Relaxed structures from a DFT study of the etch step (*Si)2(*SiH)Si(OH) + HF(g) + H2O(g) → (*Si)(*SiH)SiF(OH) + *SiH + H2O(g) (HF breaking the Si-Si back bond, with H2O as the proton's relay) on Si(100)-(2×1), with one OH and one H on each dimer, and every OH on the same side of the row

They can include metastable forms and reference structures, such as a clean host or a free molecule. Learned potentials proposed many of the starting structures, and made any amorphous part.

A slab (FH27O5Si56), relaxed in r2SCAN+rVV10 with the first 32 atoms held:
89
Lattice="10.8715 0 0 0 10.8715 0 0 0 27.5" pbc="T T F"
H 0.806 0.806 6.005
H 6.239 0.804 6
H 1.912 1.912 6.005
H 7.35 1.914 6
H 3.524 3.524 6.005
H 8.957 3.522 6
H 4.63 4.63 6.005
H 10.068 4.632 6
H 0.804 6.239 6
H 6.242 6.242 6.005
H 7.348 7.348 6.005
H 1.914 7.35 6
H 3.522 8.957 6
H 8.959 8.959 6.005
H 4.632 10.068 6
H 10.066 10.066 6.005
Si 0 0 6.928
Si 5.436 0 6.928
Si 2.718 2.718 6.928
Si 8.154 2.718 6.928
Si 0 5.436 6.928
Si 5.436 5.436 6.928
Si 2.718 8.154 6.928
Si 8.154 8.154 6.928
Si 4.077 1.359 8.287
Si 9.513 1.359 8.287
Si 1.359 4.077 8.287
Si 6.795 4.077 8.287
Si 4.077 6.795 8.287
Si 9.513 6.795 8.287
Si 1.359 9.513 8.287
Si 6.795 9.513 8.287
Si 8.13 0.024 9.643
Si 5.453 2.704 9.645
Si 10.847 2.741 9.646
Si 8.175 5.41 9.641
Si 2.697 5.457 9.646
Si 0.031 8.126 9.639
Si 5.413 8.177 9.645
Si 2.736 10.851 9.642
Si 1.356 1.359 10.924
Si 4.074 4.082 10.936
Si 6.792 6.787 10.918
Si 9.522 9.51 10.904
Si 6.793 1.37 11.075
Si 9.507 4.076 11.084
Si 1.362 6.789 11.084
Si 4.074 9.518 11.077
Si 2.722 2.705 12.249
Si 8.19 8.124 12.211
Si 10.87 10.862 12.236
Si 5.441 5.439 12.26
Si 5.433 0.013 12.466
Si 8.147 2.719 12.487
Si 0.005 5.423 12.481
Si 2.724 8.153 12.478
Si 6.889 9.436 13.644
Si 9.579 1.28 13.721
Si 4.012 1.431 13.747
Si 1.419 3.98 13.729
Si 9.456 6.851 13.733
Si 1.29 9.578 13.719
Si 6.719 4.149 13.751
Si 4.153 6.741 13.75
Si 2.21 0.495 14.941
Si 3.19 4.947 14.946
Si 5.985 7.684 14.913
Si 10.371 8.654 14.935
Si 8.638 10.347 14.919
Si 0.484 2.191 14.977
Si 4.916 3.237 14.973
Si 7.662 5.942 14.954
H 2.58 0.099 16.338
H 10.741 8.301 16.342
H 5.283 2.867 16.372
H 8.017 5.598 16.362
O 5.584 8.248 16.448
O 8.021 10.658 16.439
O 0.019 2.516 16.522
O 2.624 5.411 16.452
F 0.197 5.173 16.748
H 1.176 5.273 16.673
H 2.822 6.354 16.741
H 10.863 3.463 16.757
H 2.427 8.523 16.785
H 6.185 8.92 16.796
H 8.556 0.339 17.018
H 3.929 8.156 16.982
O 3.013 7.865 17.174

A slab (FH27O5Si56), relaxed in r2SCAN+rVV10 with the first 32 atoms held:
89
Lattice="10.8715 0 0 0 10.8715 0 0 0 27.5" pbc="T T F"
H 0.806 0.806 6.005
H 6.239 0.804 6
H 1.912 1.912 6.005
H 7.35 1.914 6
H 3.524 3.524 6.005
H 8.957 3.522 6
H 4.63 4.63 6.005
H 10.068 4.632 6
H 0.804 6.239 6
H 6.242 6.242 6.005
H 7.348 7.348 6.005
H 1.914 7.35 6
H 3.522 8.957 6
H 8.959 8.959 6.005
H 4.632 10.068 6
H 10.066 10.066 6.005
Si 0 0 6.928
Si 5.436 0 6.928
Si 2.718 2.718 6.928
Si 8.154 2.718 6.928
Si 0 5.436 6.928
Si 5.436 5.436 6.928
Si 2.718 8.154 6.928
Si 8.154 8.154 6.928
Si 4.077 1.359 8.287
Si 9.513 1.359 8.287
Si 1.359 4.077 8.287
Si 6.795 4.077 8.287
Si 4.077 6.795 8.287
Si 9.513 6.795 8.287
Si 1.359 9.513 8.287
Si 6.795 9.513 8.287
Si 8.13 0.024 9.643
Si 5.453 2.704 9.645
Si 10.848 2.741 9.644
Si 8.175 5.411 9.642
Si 2.696 5.458 9.646
Si 0.029 8.128 9.64
Si 5.413 8.176 9.644
Si 2.737 10.85 9.642
Si 1.356 1.358 10.922
Si 4.073 4.083 10.935
Si 6.791 6.789 10.92
Si 9.521 9.511 10.908
Si 6.793 1.368 11.074
Si 9.511 4.078 11.082
Si 1.363 6.792 11.085
Si 4.072 9.512 11.077
Si 2.722 2.705 12.246
Si 8.186 8.127 12.216
Si 0.003 10.859 12.238
Si 5.44 5.439 12.262
Si 5.431 0.008 12.463
Si 8.153 2.717 12.479
Si 0.007 5.427 12.482
Si 2.722 8.153 12.486
Si 9.584 1.281 13.717
Si 4.006 1.423 13.739
Si 1.419 3.983 13.727
Si 6.729 4.145 13.74
Si 9.457 6.856 13.735
Si 6.886 9.439 13.654
Si 1.29 9.58 13.73
Si 4.149 6.735 13.759
Si 3.209 4.915 14.941
Si 7.663 5.939 14.948
Si 5.982 7.678 14.913
Si 10.37 8.656 14.943
Si 8.642 10.351 14.919
Si 2.208 0.498 14.951
Si 0.485 2.197 14.976
Si 4.935 3.218 14.953
H 2.582 0.119 16.347
H 10.727 8.302 16.349
H 5.295 2.855 16.357
H 8.01 5.595 16.359
O 8.038 10.684 16.441
O 0.01 2.541 16.516
O 2.644 5.299 16.467
O 5.603 8.224 16.465
H 10.87 3.488 16.748
H 1.196 5.301 16.717
F 0.22 5.216 16.808
H 6.172 8.941 16.775
H 8.563 0.409 16.985
H 3.251 5.773 17.108
H 4.756 7.226 17.597
O 4.252 6.541 18.088
H 3.807 6.999 18.806

A slab (FH27O5Si56), relaxed in r2SCAN+rVV10 with the first 32 atoms held:
89
Lattice="10.8715 0 0 0 10.8715 0 0 0 27.5" pbc="T T F"
H 0.806 0.806 6.005
H 6.239 0.804 6
H 1.912 1.912 6.005
H 7.35 1.914 6
H 3.524 3.524 6.005
H 8.957 3.522 6
H 4.63 4.63 6.005
H 10.068 4.632 6
H 0.804 6.239 6
H 6.242 6.242 6.005
H 7.348 7.348 6.005
H 1.914 7.35 6
H 3.522 8.957 6
H 8.959 8.959 6.005
H 4.632 10.068 6
H 10.066 10.066 6.005
Si 0 0 6.928
Si 5.436 0 6.928
Si 2.718 2.718 6.928
Si 8.154 2.718 6.928
Si 0 5.436 6.928
Si 5.436 5.436 6.928
Si 2.718 8.154 6.928
Si 8.154 8.154 6.928
Si 4.077 1.359 8.287
Si 9.513 1.359 8.287
Si 1.359 4.077 8.287
Si 6.795 4.077 8.287
Si 4.077 6.795 8.287
Si 9.513 6.795 8.287
Si 1.359 9.513 8.287
Si 6.795 9.513 8.287
Si 8.133 0.024 9.642
Si 5.457 2.707 9.644
Si 10.848 2.739 9.643
Si 8.169 5.408 9.643
Si 2.696 5.461 9.645
Si 0.032 8.134 9.642
Si 5.411 8.173 9.643
Si 2.733 10.844 9.644
Si 1.35 1.352 10.924
Si 4.082 4.092 10.931
Si 6.779 6.781 10.922
Si 9.526 9.52 10.914
Si 6.799 1.369 11.071
Si 9.512 4.076 11.078
Si 1.367 6.801 11.085
Si 4.065 9.499 11.078
Si 2.733 2.701 12.22
Si 8.188 8.119 12.196
Si 10.865 0.003 12.267
Si 5.421 5.45 12.287
Si 5.434 10.868 12.44
Si 8.157 2.719 12.483
Si 0.01 5.432 12.465
Si 2.727 8.141 12.512
Si 6.88 9.421 13.621
Si 4.026 1.418 13.708
Si 1.45 4.002 13.682
Si 6.731 4.146 13.735
Si 9.456 6.856 13.72
Si 1.286 9.575 13.743
Si 9.565 1.295 13.768
Si 4.129 6.718 13.83
Si 2.207 0.531 14.905
Si 0.504 2.25 14.94
Si 4.954 3.19 14.94
Si 7.667 5.937 14.943
Si 5.992 7.681 14.925
Si 10.353 8.657 14.942
Si 8.611 10.327 14.914
Si 3.213 4.854 15.008
H 2.572 0.233 16.332
H 5.322 2.797 16.332
H 8.037 5.589 16.347
H 10.676 8.309 16.354
O 7.939 10.562 16.431
O 0.074 2.682 16.482
O 5.682 8.283 16.47
O 2.778 4.976 16.584
H 6.331 8.945 16.751
H 0.686 3.283 16.923
H 2.328 5.779 16.929
H 8.474 0.151 17.086
H 4.179 8.585 17.225
H 3.023 9.625 17.178
F 1.643 7.091 17.557
H 2.335 7.812 17.602
O 3.32 8.83 17.64

A slab (FH27O5Si56), relaxed in r2SCAN+rVV10 with the first 32 atoms held:
89
Lattice="10.8715 0 0 0 10.8715 0 0 0 27.5" pbc="T T F"
H 0.806 0.806 6.005
H 6.239 0.804 6
H 1.912 1.912 6.005
H 7.35 1.914 6
H 3.524 3.524 6.005
H 8.957 3.522 6
H 4.63 4.63 6.005
H 10.068 4.632 6
H 0.804 6.239 6
H 6.242 6.242 6.005
H 7.348 7.348 6.005
H 1.914 7.35 6
H 3.522 8.957 6
H 8.959 8.959 6.005
H 4.632 10.068 6
H 10.066 10.066 6.005
Si 0 0 6.928
Si 5.436 0 6.928
Si 2.718 2.718 6.928
Si 8.154 2.718 6.928
Si 0 5.436 6.928
Si 5.436 5.436 6.928
Si 2.718 8.154 6.928
Si 8.154 8.154 6.928
Si 4.077 1.359 8.287
Si 9.513 1.359 8.287
Si 1.359 4.077 8.287
Si 6.795 4.077 8.287
Si 4.077 6.795 8.287
Si 9.513 6.795 8.287
Si 1.359 9.513 8.287
Si 6.795 9.513 8.287
Si 8.133 0.022 9.641
Si 5.456 2.704 9.644
Si 10.85 2.74 9.643
Si 8.175 5.411 9.644
Si 2.694 5.459 9.644
Si 0.027 8.131 9.643
Si 5.413 8.174 9.642
Si 2.735 10.849 9.645
Si 1.355 1.36 10.927
Si 4.074 4.084 10.928
Si 6.787 6.787 10.921
Si 9.518 9.514 10.918
Si 6.801 1.367 11.069
Si 9.521 4.08 11.08
Si 1.359 6.792 11.085
Si 4.068 9.502 11.075
Si 2.724 2.712 12.243
Si 8.175 8.129 12.22
Si 5.425 5.444 12.26
Si 0 10.869 12.253
Si 5.439 10.869 12.442
Si 8.167 2.72 12.473
Si 0.011 5.426 12.49
Si 2.722 8.136 12.491
Si 9.576 1.291 13.749
Si 4.029 1.415 13.707
Si 1.455 4.009 13.745
Si 6.73 4.141 13.714
Si 9.453 6.86 13.737
Si 6.869 9.434 13.658
Si 1.285 9.566 13.727
Si 4.132 6.714 13.779
Si 2.246 0.477 14.918
Si 0.544 2.181 14.927
Si 4.968 3.184 14.932
Si 7.614 5.966 14.906
Si 5.927 7.701 14.94
Si 10.354 8.669 14.946
Si 8.619 10.348 14.924
Si 3.263 4.878 15.017
H 2.589 0.145 16.336
H 5.352 2.796 16.321
H 7.906 5.606 16.335
H 10.693 8.334 16.358
O 8.002 10.653 16.445
O 0.134 2.535 16.535
O 5.522 8.192 16.467
O 2.978 5.066 16.615
H 6.077 8.885 16.841
H 2.365 5.749 16.956
H 8.571 0.248 17.063
H 10.451 4.119 17.092
H 9.408 5.278 17.055
H 0.861 2.395 17.152
O 10.212 4.977 17.501
H 0.393 5.98 17.568
F 1.135 6.633 17.604

A slab (FH25O4Si56), relaxed in r2SCAN+rVV10 with the first 32 atoms held:
86
Lattice="10.8715 0 0 0 10.8715 0 0 0 27.5" pbc="T T F"
H 0.806 0.806 6.005
H 6.239 0.804 6
H 1.912 1.912 6.005
H 7.35 1.914 6
H 3.524 3.524 6.005
H 8.957 3.522 6
H 4.63 4.63 6.005
H 10.068 4.632 6
H 0.804 6.239 6
H 6.242 6.242 6.005
H 7.348 7.348 6.005
H 1.914 7.35 6
H 3.522 8.957 6
H 8.959 8.959 6.005
H 4.632 10.068 6
H 10.066 10.066 6.005
Si 0 0 6.928
Si 5.436 0 6.928
Si 2.718 2.718 6.928
Si 8.154 2.718 6.928
Si 0 5.436 6.928
Si 5.436 5.436 6.928
Si 2.718 8.154 6.928
Si 8.154 8.154 6.928
Si 4.077 1.359 8.287
Si 9.513 1.359 8.287
Si 1.359 4.077 8.287
Si 6.795 4.077 8.287
Si 4.077 6.795 8.287
Si 9.513 6.795 8.287
Si 1.359 9.513 8.287
Si 6.795 9.513 8.287
Si 2.73 0.011 9.632
Si 8.126 0.023 9.641
Si 5.443 2.696 9.645
Si 2.692 5.453 9.644
Si 0.019 8.116 9.642
Si 5.421 8.17 9.635
Si 10.853 2.743 9.655
Si 8.198 5.409 9.653
Si 4.052 4.064 10.934
Si 6.808 6.789 10.917
Si 9.501 9.496 10.905
Si 1.372 1.388 10.953
Si 4.086 9.551 11.019
Si 6.785 1.362 11.073
Si 9.544 4.083 11.118
Si 1.356 6.779 11.085
Si 5.442 5.415 12.21
Si 0.004 10.846 12.199
Si 2.729 2.73 12.331
Si 8.163 8.137 12.254
Si 2.716 8.218 12.375
Si 8.127 2.73 12.468
Si 5.44 10.85 12.466
Si 0.055 5.416 12.567
Si 9.53 1.232 13.639
Si 4.178 6.834 13.557
Si 4.013 1.364 13.748
Si 6.685 4.141 13.74
Si 9.434 6.84 13.749
Si 6.853 9.42 13.741
Si 1.278 9.557 13.688
Si 1.446 3.952 13.91
H 3.224 5.924 14.239
Si 2.185 0.444 14.932
Si 0.41 2.091 14.905
Si 7.618 5.932 14.95
Si 5.899 7.64 14.947
Si 10.366 8.642 14.928
Si 8.661 10.358 14.927
Si 5.057 3.028 15.039
Si 3.058 4.141 15.729
H 2.518 0.046 16.331
H 5.675 2.465 16.277
H 10.754 8.306 16.332
O 8.373 0.115 16.447
H 7.973 5.565 16.354
O 10.799 2.492 16.465
F 3.301 5.56 16.468
O 5.441 8.115 16.47
H 10.108 1.929 16.834
O 2.553 3.148 16.925
H 4.808 7.534 16.905
H 7.82 10.467 17.038
H 1.605 3.006 17.087

A slab (FH25O4Si56), relaxed in r2SCAN+rVV10 with the first 32 atoms held:
86
Lattice="10.8715 0 0 0 10.8715 0 0 0 27.5" pbc="T T F"
H 0.806 0.806 6.005
H 6.239 0.804 6
H 1.912 1.912 6.005
H 7.35 1.914 6
H 3.524 3.524 6.005
H 8.957 3.522 6
H 4.63 4.63 6.005
H 10.068 4.632 6
H 0.804 6.239 6
H 6.242 6.242 6.005
H 7.348 7.348 6.005
H 1.914 7.35 6
H 3.522 8.957 6
H 8.959 8.959 6.005
H 4.632 10.068 6
H 10.066 10.066 6.005
Si 0 0 6.928
Si 5.436 0 6.928
Si 2.718 2.718 6.928
Si 8.154 2.718 6.928
Si 0 5.436 6.928
Si 5.436 5.436 6.928
Si 2.718 8.154 6.928
Si 8.154 8.154 6.928
Si 4.077 1.359 8.287
Si 9.513 1.359 8.287
Si 1.359 4.077 8.287
Si 6.795 4.077 8.287
Si 4.077 6.795 8.287
Si 9.513 6.795 8.287
Si 1.359 9.513 8.287
Si 6.795 9.513 8.287
Si 2.734 0.009 9.633
Si 8.126 0.022 9.642
Si 5.443 2.693 9.645
Si 2.691 5.453 9.643
Si 0.015 8.117 9.642
Si 5.421 8.171 9.637
Si 10.853 2.744 9.654
Si 8.198 5.413 9.652
Si 1.372 1.385 10.947
Si 4.05 4.061 10.931
Si 6.813 6.796 10.919
Si 9.497 9.493 10.909
Si 4.089 9.55 11.028
Si 6.784 1.36 11.075
Si 9.542 4.086 11.114
Si 1.353 6.779 11.083
Si 5.451 5.407 12.197
Si 0.01 10.84 12.193
Si 2.719 2.731 12.327
Si 8.152 8.149 12.272
Si 2.714 8.211 12.378
Si 8.135 2.726 12.462
Si 5.446 10.849 12.479
Si 0.042 5.428 12.564
Si 4.19 6.823 13.54
Si 9.533 1.221 13.623
Si 4.007 1.369 13.744
Si 6.703 4.148 13.733
Si 1.277 9.552 13.691
Si 9.431 6.853 13.758
Si 6.849 9.427 13.78
Si 1.405 3.938 13.899
H 3.246 5.889 14.22
Si 2.183 0.447 14.927
Si 0.388 2.068 14.925
Si 10.363 8.654 14.941
Si 5.045 3.056 15.009
Si 7.618 5.938 14.958
Si 5.883 7.632 14.961
Si 8.658 10.377 14.957
Si 3.048 4.207 15.645
H 2.529 0.058 16.327
H 5.607 2.528 16.294
H 10.768 8.303 16.335
H 7.972 5.553 16.357
O 8.299 0.065 16.471
O 10.626 2.3 16.452
F 3.311 5.582 16.467
O 5.35 8.041 16.472
H 8.889 0.766 16.778
O 2.403 3.237 16.847
H 4.687 7.445 16.837
H 0.418 2.663 17.054
H 2.998 3.007 17.567

A slab (FH25O4Si56), relaxed in r2SCAN+rVV10 with the first 32 atoms held:
86
Lattice="10.8715 0 0 0 10.8715 0 0 0 27.5" pbc="T T F"
H 0.806 0.806 6.005
H 6.239 0.804 6
H 1.912 1.912 6.005
H 7.35 1.914 6
H 3.524 3.524 6.005
H 8.957 3.522 6
H 4.63 4.63 6.005
H 10.068 4.632 6
H 0.804 6.239 6
H 6.242 6.242 6.005
H 7.348 7.348 6.005
H 1.914 7.35 6
H 3.522 8.957 6
H 8.959 8.959 6.005
H 4.632 10.068 6
H 10.066 10.066 6.005
Si 0 0 6.928
Si 5.436 0 6.928
Si 2.718 2.718 6.928
Si 8.154 2.718 6.928
Si 0 5.436 6.928
Si 5.436 5.436 6.928
Si 2.718 8.154 6.928
Si 8.154 8.154 6.928
Si 4.077 1.359 8.287
Si 9.513 1.359 8.287
Si 1.359 4.077 8.287
Si 6.795 4.077 8.287
Si 4.077 6.795 8.287
Si 9.513 6.795 8.287
Si 1.359 9.513 8.287
Si 6.795 9.513 8.287
Si 8.131 0.028 9.641
Si 5.458 2.71 9.645
Si 10.855 2.733 9.635
Si 8.143 5.424 9.633
Si 2.701 5.462 9.644
Si 0.037 8.135 9.642
Si 5.411 8.172 9.656
Si 2.745 10.827 9.653
Si 1.365 1.345 10.916
Si 4.089 4.101 10.934
Si 9.529 9.524 10.905
Si 9.475 4.068 11.02
Si 6.765 6.781 10.954
Si 6.792 1.369 11.073
Si 1.375 6.798 11.085
Si 4.071 9.481 11.118
Si 2.738 2.711 12.21
Si 8.179 8.15 12.201
Si 5.424 5.425 12.331
Si 0.018 10.862 12.254
Si 10.808 5.438 12.376
Si 5.424 0.026 12.469
Si 8.175 2.714 12.466
Si 2.737 8.099 12.567
Si 1.321 3.975 13.557
Si 6.922 9.495 13.641
Si 9.605 1.301 13.739
Si 4.011 1.468 13.74
Si 6.79 4.14 13.749
Si 9.468 6.877 13.689
Si 1.313 9.591 13.749
Si 4.201 6.708 13.91
H 2.234 4.928 14.239
Si 0.513 2.254 14.946
Si 7.71 5.968 14.933
Si 6.062 7.743 14.906
Si 10.383 8.66 14.929
Si 8.668 10.366 14.927
Si 2.222 0.535 14.95
Si 5.124 3.097 15.039
Si 4.012 5.096 15.729
H 5.686 2.479 16.278
H 8.106 5.637 16.333
H 10.719 8.272 16.333
H 2.587 0.182 16.355
O 8.043 10.659 16.448
O 0.033 2.708 16.468
F 2.593 4.855 16.468
O 5.662 8.224 16.467
H 6.224 8.914 16.838
H 0.618 3.333 16.912
O 5.007 5.598 16.925
H 8.554 0.36 17.027
H 5.149 6.546 17.088
